Relaxed crystal structures

GeSi7 (P-43m), relaxed in HSE06:
{"group": "P-43m", "cell": {"a": 5.469}, "sites": [["Ge", "1a", 0, 0, 0], ["Si", "3c", 0, 0.5, 0.5], ["Si", "4e", 0.2525, 0.2525, 0.2525]]}

GeSi8 (F-43m), relaxed in HSE06:
{"group": "F-43m", "cell": {"a": 16.394}, "sites": [["Si", "4a", 0, 0, 0], ["Si", "48h", 0.1666, 0.1666, -0.0001], ["Ge", "24f", 0.3323, 0, 0], ["Si", "16e", 0.3329, 0.3329, 0.3329], ["Si", "16e", 0.6671, 0.6671, 0.6671], ["Si", "4d", 0.75, 0.75, 0.75], ["Si", "48h", 0.9155, 0.9155, 0.7512], ["Si", "24g", 0.0832, 0.25, 0.25], ["Si", "16e", 0.0833, 0.0833, 0.0833], ["Si", "16e", 0.4156, 0.4156, 0.4156]]}

GeSi9 (I-4), relaxed in HSE06:
{"group": "I-4", "cell": {"a": 8.634, "c": 5.462}, "sites": [["Ge", "2a", 0, 0, 0], ["Si", "2c", 0, 0.5, 0.25], ["Si", "8g", 0.4001, 0.199, 0.0002], ["Si", "8g", 0.2026, 0.1015, 0.2545]]}

Ge15Si2 (F-43m), relaxed in HSE06:
{"group": "F-43m", "cell": {"a": 15.202}, "sites": [["Ge", "4a", 0, 0, 0], ["Si", "16e", 0.0911, 0.0911, 0.0911], ["Ge", "48h", 0.0579, 0.0579, 0.2427], ["Ge", "4d", 0.75, 0.75, 0.75], ["Ge", "16e", 0.6578, 0.6578, 0.6578], ["Ge", "48h", 0.6925, 0.6925, 0.5042]]}

GeSi (F-43m), relaxed in HSE06:
{"group": "F-43m", "cell": {"a": 5.551}, "sites": [["Ge", "4a", 0, 0, 0], ["Si", "4c", 0.25, 0.25, 0.25]]}

GeSi9 (I-4), relaxed in HSE06:
{"group": "I-4", "cell": {"a": 12.211, "c": 10.922}, "sites": [["Si", "2a", 0, 0, 0], ["Si", "2b", 0, 0, 0.5], ["Si", "2c", 0, 0.5, 0.25], ["Si", "2d", 0, 0.5, 0.75], ["Si", "8g", 0.3024, 0.0997, -0.002], ["Si", "8g", 0.3991, 0.8, 0.0011], ["Si", "8g", 0.2012, 0.8972, 0.2529], ["Si", "8g", 0.0987, 0.2018, 0.2521], ["Ge", "8g", 0.1513, 0.0496, 0.1264], ["Si", "8g", 0.2494, 0.7491, 0.1253], ["Si", "8g", 0.0508, 0.3506, 0.1256], ["Si", "8g", 0.4505, 0.1493, 0.1243], ["Si", "8g", 0.3494, 0.4494, 0.1234]]}

Ge2Si17 (R3), relaxed in HSE06:
{"group": "R3", "cell": {"a": 16.836, "c": 9.46}, "sites": [["Ge", "3a", 0, 0, 0], ["Ge", "9b", 0.5252, 0.2093, -0.0035], ["Si", "9b", 0.1057, 0.8416, -0.002], ["Si", "9b", 0.2098, 0.6838, -0.0028], ["Si", "9b", 0.42, 0.3683, -0.002], ["Si", "9b", 0.8422, 0.7368, -0.0025], ["Si", "9b", 0.053, 0.421, -0.0045], ["Si", "3a", 0, 0, 0.2532], ["Si", "9b", 0.5244, 0.2091, 0.2498], ["Si", "9b", 0.1054, 0.842, 0.2473], ["Si", "9b", 0.2082, 0.6843, 0.2456], ["Si", "9b", 0.4212, 0.3681, 0.2476], ["Si", "9b", 0.8427, 0.7372, 0.247], ["Si", "9b", 0.05, 0.4188, 0.2444]]}

Ge2Si13 (P21/m), relaxed in HSE06:
{"group": "P2_1/m", "cell": {"a": 6.668, "b": 3.867, "c": 24.263, "beta": 95.04}, "sites": [["Ge", "2e", 0.1127, 0.25, -0.0021], ["Ge", "2e", 0.281, 0.25, 0.0918], ["Si", "2e", 0.9626, 0.25, 0.1311], ["Si", "2e", 0.9968, 0.25, 0.2272], ["Si", "2e", 0.6699, 0.25, 0.2562], ["Si", "2e", 0.702, 0.25, 0.3539], ["Si", "2e", 0.3806, 0.25, 0.3871], ["Si", "2e", 0.4115, 0.25, 0.4842], ["Si", "2e", 0.088, 0.25, 0.5165], ["Si", "2e", 0.1194, 0.25, 0.6142], ["Si", "2e", 0.7939, 0.25, 0.6455], ["Si", "2e", 0.8239, 0.25, 0.7428], ["Si", "2e", 0.5039, 0.25, 0.7782], ["Si", "2e", 0.5343, 0.25, 0.8769], ["Si", "2e", 0.2058, 0.25, 0.9041]]}

GeSi9 (Pbam), no spin, relaxed in HSE06:
{"group": "Pbam", "cell": {"a": 11.699, "b": 18.276, "c": 3.86}, "sites": [["Si", "4g", 0.677, 0.2356, 0], ["Si", "4h", 0.7895, 0.2127, 0.5], ["Si", "4h", 0.4057, 0.1831, 0.5], ["Si", "4g", 0.5139, 0.1631, 0], ["Ge", "4g", 0.1457, 0.1324, 0], ["Si", "4h", 0.2543, 0.0998, 0.5], ["Si", "4h", 0.8596, 0.0913, 0.5], ["Si", "4g", 0.9693, 0.0634, 0], ["Si", "4g", 0.5779, 0.0414, 0], ["Si", "4h", 0.6895, 0.0218, 0.5]]}

Ge2Si11 (Pnma), relaxed in HSE06:
{"group": "Pnma", "cell": {"a": 11.695, "b": 3.869, "c": 23.784}, "sites": [["Si", "4c", 0.5941, 0.25, 0.2379], ["Si", "4c", 0.706, 0.75, 0.2213], ["Si", "4c", 0.3233, 0.75, 0.1983], ["Si", "4c", 0.4315, 0.25, 0.1815], ["Ge", "4c", 0.0627, 0.25, 0.1612], ["Si", "4c", 0.1704, 0.75, 0.135], ["Si", "4c", 0.7744, 0.75, 0.1281], ["Si", "4c", 0.8851, 0.25, 0.1109], ["Si", "4c", 0.4964, 0.25, 0.0873], ["Si", "4c", 0.6077, 0.75, 0.0708], ["Si", "4c", 0.2292, 0.75, 0.0419], ["Si", "4c", 0.3387, 0.25, 0.0248], ["Ge", "4c", 0.9422, 0.25, 0.0131]]}

Ge2Si17 (Imma), relaxed in HSE06:
{"group": "Imma", "cell": {"a": 3.864, "b": 3.865, "c": 103.762}, "sites": [["Ge", "4e", 0, 0.25, 0.007], ["Ge", "4e", 0, 0.25, 0.4789], ["Si", "4e", 0, 0.25, 0.5346], ["Si", "4e", 0, 0.25, 0.9524], ["Si", "4e", 0, 0.25, 0.0607], ["Si", "4e", 0, 0.25, 0.4262], ["Si", "4e", 0, 0.25, 0.5868], ["Si", "4e", 0, 0.25, 0.9001], ["Si", "4e", 0, 0.25, 0.1129], ["Si", "4e", 0, 0.25, 0.374], ["Si", "4e", 0, 0.25, 0.639], ["Si", "4e", 0, 0.25, 0.8479], ["Si", "4e", 0, 0.25, 0.1651], ["Si", "4e", 0, 0.25, 0.3218], ["Si", "4e", 0, 0.25, 0.6913], ["Si", "4e", 0, 0.25, 0.7957], ["Si", "4e", 0, 0.25, 0.2174], ["Si", "4e", 0, 0.25, 0.2696], ["Si", "4e", 0, 0.25, 0.7435]]}
